Relaxed structures: Rh(111) on NaTaO3(120) (orthorhombic perovskite structure)

The metal film is strained to fit the substrate, and the learned potential PET-MAD placed it. DFT then relaxed the substrate's upper half and the film's two nearest planes, with the rest of the film rigid.

The interface (12 Na, 36 O, 48 Rh and 12 Ta atoms), relaxed in r2SCAN+rVV10:
108
Lattice="0 5.4348 0 -13.4578 0 0 0 0 29.0031" pbc="T T F"
O -7.505 2.394 5.5
O -0.742 2.778 5.554
Na -9.677 2.643 6.118
Na -2.933 2.764 6.199
O -9.87 4.863 6.743
O -3.122 0.544 6.775
O -5.266 4.085 6.869
Ta -13.196 2.761 7.012
Ta -6.6 2.755 6.979
O -11.685 1.618 7.057
O -12.685 4.512 7.476
O -5.806 1.216 7.7
Ta -10.954 5.404 8.044
Ta -4.253 5.406 8.034
Na -1.227 0.015 8.257
O -7.878 3.179 8.258
O -0.876 2.279 8.396
Na -7.748 0.028 8.475
O -3.192 3.898 8.657
O -9.702 1.158 8.953
O -10.445 3.878 9.247
O -3.39 1.219 9.373
O -5.603 4.974 9.793
O -12.241 0.422 9.888
Na -12.334 2.703 10.043
Ta -9.039 2.717 9.982
Ta -2.276 2.718 9.986
Na -5.39 2.648 10.107
O -1.087 4.294 10.298
O -7.465 1.577 10.545
O -8.155 4.3 10.787
O -1.148 1.547 11.052
Ta -13.344 5.434 11.336
Na -10.229 5.397 11.311
Ta -6.611 5.414 11.322
Na -3.208 0.025 11.432
O -3.421 3.153 11.396
O -9.979 2.328 11.554
O -12.284 3.95 11.979
O -5.19 1.136 12.115
O -5.902 3.864 12.38
O -12.323 1.259 12.542
Na -7.898 2.7 12.929
O -7.685 0.467 13.097
O -1.101 4.992 13.071
Ta -4.535 2.693 13.152
Na -0.822 2.692 13.182
Ta -11.22 2.7 13.256
O -10.152 4.396 13.478
O -2.854 1.66 13.649
O -3.643 4.331 13.914
O -9.984 1.641 14.274
Na -12.265 5.318 14.294
Na -5.736 5.372 14.297
Ta -2.268 0.09 14.47
Ta -8.857 5.359 14.485
O -5.385 2.238 14.7
O -12.342 3.106 14.675
O -7.769 3.866 14.825
O -0.57 0.781 15.378
Rh -10.097 2.063 16.829
Rh -5.601 2.082 16.75
Rh -12.323 3.407 16.765
Rh -7.857 3.458 16.808
Rh -1.142 4.745 16.83
Rh -7.855 0.743 16.871
Rh -3.41 0.697 16.889
Rh -1.168 2.098 16.857
Rh -3.388 3.448 16.887
Rh -10.123 4.807 16.896
Rh -12.345 0.728 16.953
Rh -5.616 4.801 16.991
Rh -10.845 0.735 19.045
Rh -8.588 2.102 19.04
Rh -10.832 3.421 19.032
Rh -6.354 3.427 19.049
Rh -1.843 3.449 18.994
Rh -6.339 0.74 19.075
Rh -1.862 0.725 19.086
Rh -13.082 2.095 19.082
Rh -4.103 2.095 19.06
Rh -13.063 4.787 19.082
Rh -8.591 4.808 19.056
Rh -4.103 4.791 19.103
Rh -9.308 0.725 21.232
Rh -4.822 0.725 21.232
Rh -0.336 0.725 21.232
Rh -11.551 2.084 21.232
Rh -7.065 2.084 21.232
Rh -2.579 2.084 21.232
Rh -9.308 3.443 21.232
Rh -4.822 3.443 21.232
Rh -0.336 3.443 21.232
Rh -11.551 4.801 21.232
Rh -7.065 4.801 21.232
Rh -2.579 4.801 21.232
Rh -12.298 0.725 23.419
Rh -7.812 0.725 23.419
Rh -3.326 0.725 23.419
Rh -10.055 2.084 23.419
Rh -5.569 2.084 23.419
Rh -1.083 2.084 23.419
Rh -12.298 3.443 23.419
Rh -7.812 3.443 23.419
Rh -3.326 3.443 23.419
Rh -10.055 4.801 23.419
Rh -5.569 4.801 23.419
Rh -1.083 4.801 23.419

The substrate's slab alone (12 Na, 36 O and 12 Ta atoms), relaxed in r2SCAN+rVV10:
60
Lattice="0 5.4348 0 -13.4578 0 0 0 0 29.0031" pbc="T T F"
O -7.505 2.394 5.5
O -0.742 2.778 5.554
Na -9.677 2.643 6.118
Na -2.933 2.764 6.199
O -9.87 4.863 6.743
O -3.122 0.544 6.775
O -5.266 4.085 6.869
Ta -13.196 2.761 7.011
Ta -6.6 2.755 6.979
O -11.685 1.618 7.057
O -12.685 4.512 7.476
O -5.806 1.216 7.7
Ta -10.954 5.404 8.044
Ta -4.253 5.406 8.034
Na -1.227 0.015 8.257
O -7.878 3.179 8.258
O -0.876 2.279 8.396
Na -7.748 0.028 8.475
O -3.192 3.898 8.657
O -9.702 1.158 8.953
O -10.445 3.878 9.247
O -3.39 1.219 9.373
O -5.603 4.974 9.793
O -12.241 0.422 9.888
Na -12.334 2.703 10.043
Ta -9.039 2.717 9.982
Ta -2.276 2.718 9.986
Na -5.39 2.648 10.107
O -1.087 4.294 10.298
O -7.465 1.577 10.545
O -8.155 4.293 10.791
O -1.099 1.558 11.023
Na -10.238 5.36 11.234
Ta -13.341 0.001 11.332
Ta -6.577 5.433 11.333
Na -3.276 5.418 11.27
O -3.367 3.141 11.434
O -10.003 2.267 11.533
O -12.282 3.905 11.935
O -5.156 1.149 12.07
O -5.923 3.86 12.349
O -12.368 1.148 12.655
Na -7.914 2.784 12.869
Na -0.964 2.736 13.045
O -1.271 5.021 12.954
O -7.701 0.463 13.066
Ta -11.381 2.704 13.28
Ta -4.683 2.677 13.272
O -9.964 4.137 13.511
O -2.95 1.807 13.879
O -3.966 4.347 14.231
Ta -2.456 0.043 14.311
Ta -9.026 0.106 14.311
O -10.193 1.581 14.455
O -12.548 3.196 14.544
O -5.779 2.15 14.564
Na -12.804 5.356 15.179
Na -5.983 5.35 15.166
O -8.159 5.022 15.768
O -1.509 5.434 15.803

The substrate's slab alone (12 Na, 36 O and 12 Ta atoms), relaxed in r2SCAN+rVV10:
60
Lattice="0 5.4348 0 -13.4578 0 0 0 0 29.0031" pbc="T T F"
O -7.505 2.394 5.5
O -0.742 2.778 5.554
Na -9.677 2.643 6.118
Na -2.933 2.764 6.199
O -9.87 4.863 6.743
O -3.122 0.544 6.775
O -5.266 4.085 6.869
Ta -13.196 2.761 7.011
Ta -6.6 2.755 6.979
O -11.685 1.618 7.057
O -12.685 4.512 7.476
O -5.806 1.216 7.7
Ta -10.954 5.404 8.044
Ta -4.253 5.406 8.034
Na -1.227 0.015 8.257
O -7.878 3.179 8.258
O -0.876 2.279 8.396
Na -7.748 0.028 8.475
O -3.192 3.898 8.657
O -9.702 1.158 8.953
O -10.445 3.878 9.247
O -3.39 1.219 9.373
O -5.603 4.974 9.793
O -12.241 0.422 9.888
Na -12.334 2.703 10.043
Ta -9.039 2.717 9.982
Ta -2.276 2.718 9.986
Na -5.39 2.648 10.107
O -1.087 4.294 10.298
O -7.465 1.577 10.545
O -8.15 4.285 10.798
O -1.111 1.55 11.015
Na -10.223 5.365 11.213
Ta -6.574 0.001 11.337
Ta -13.34 5.434 11.332
Na -3.271 5.428 11.279
O -3.373 3.147 11.429
O -10.014 2.254 11.523
O -12.225 3.939 11.944
O -5.169 1.164 12.07
O -5.91 3.881 12.374
O -12.432 1.192 12.65
Na -7.868 2.751 12.836
O -1.27 4.989 12.932
O -7.737 0.469 13.06
Na -0.934 2.726 13.052
Ta -11.362 2.692 13.284
Ta -4.658 2.686 13.275
O -9.817 3.946 13.611
O -2.927 1.787 13.837
Ta -9.017 0.043 14.335
Ta -2.413 0.041 14.311
O -3.922 4.33 14.266
O -10.349 1.376 14.446
O -12.493 3.259 14.545
O -5.737 2.145 14.578
Na -12.685 0.036 15.134
Na -5.94 5.361 15.19
O -1.414 0.065 15.772
O -8.114 5.114 15.812

The strained film alone (48 Rh atoms), relaxed in r2SCAN+rVV10:
48
Lattice="0 5.4348 0 -13.4578 0 0 0 0 29.0031" pbc="T T F"
Rh -11.169 0.745 18.002
Rh -6.683 0.745 18.002
Rh -2.197 0.745 18.002
Rh -13.412 2.104 18.002
Rh -8.926 2.104 18.002
Rh -4.44 2.104 18.002
Rh -11.169 3.463 18.002
Rh -6.683 3.463 18.002
Rh -2.197 3.463 18.002
Rh -13.412 4.821 18.002
Rh -8.926 4.821 18.002
Rh -4.44 4.821 18.002
Rh -9.643 0.744 20.174
Rh -5.157 0.744 20.174
Rh -0.671 0.744 20.174
Rh -11.886 2.103 20.174
Rh -7.4 2.103 20.174
Rh -2.914 2.103 20.174
Rh -9.643 3.461 20.174
Rh -5.157 3.461 20.174
Rh -0.671 3.461 20.174
Rh -11.886 4.82 20.174
Rh -7.4 4.82 20.174
Rh -2.914 4.82 20.174
Rh -12.603 0.744 22.343
Rh -8.117 0.744 22.343
Rh -3.631 0.744 22.343
Rh -10.36 2.103 22.343
Rh -5.874 2.103 22.343
Rh -1.388 2.103 22.343
Rh -12.603 3.462 22.343
Rh -8.117 3.462 22.343
Rh -3.631 3.462 22.343
Rh -10.36 4.821 22.343
Rh -5.874 4.821 22.343
Rh -1.388 4.821 22.343
Rh -11.107 0.744 24.53
Rh -6.621 0.744 24.53
Rh -2.135 0.744 24.53
Rh -13.35 2.103 24.53
Rh -8.864 2.103 24.53
Rh -4.378 2.103 24.53
Rh -11.107 3.462 24.53
Rh -6.621 3.462 24.53
Rh -2.135 3.462 24.53
Rh -13.35 4.821 24.53
Rh -8.864 4.821 24.53
Rh -4.378 4.821 24.53
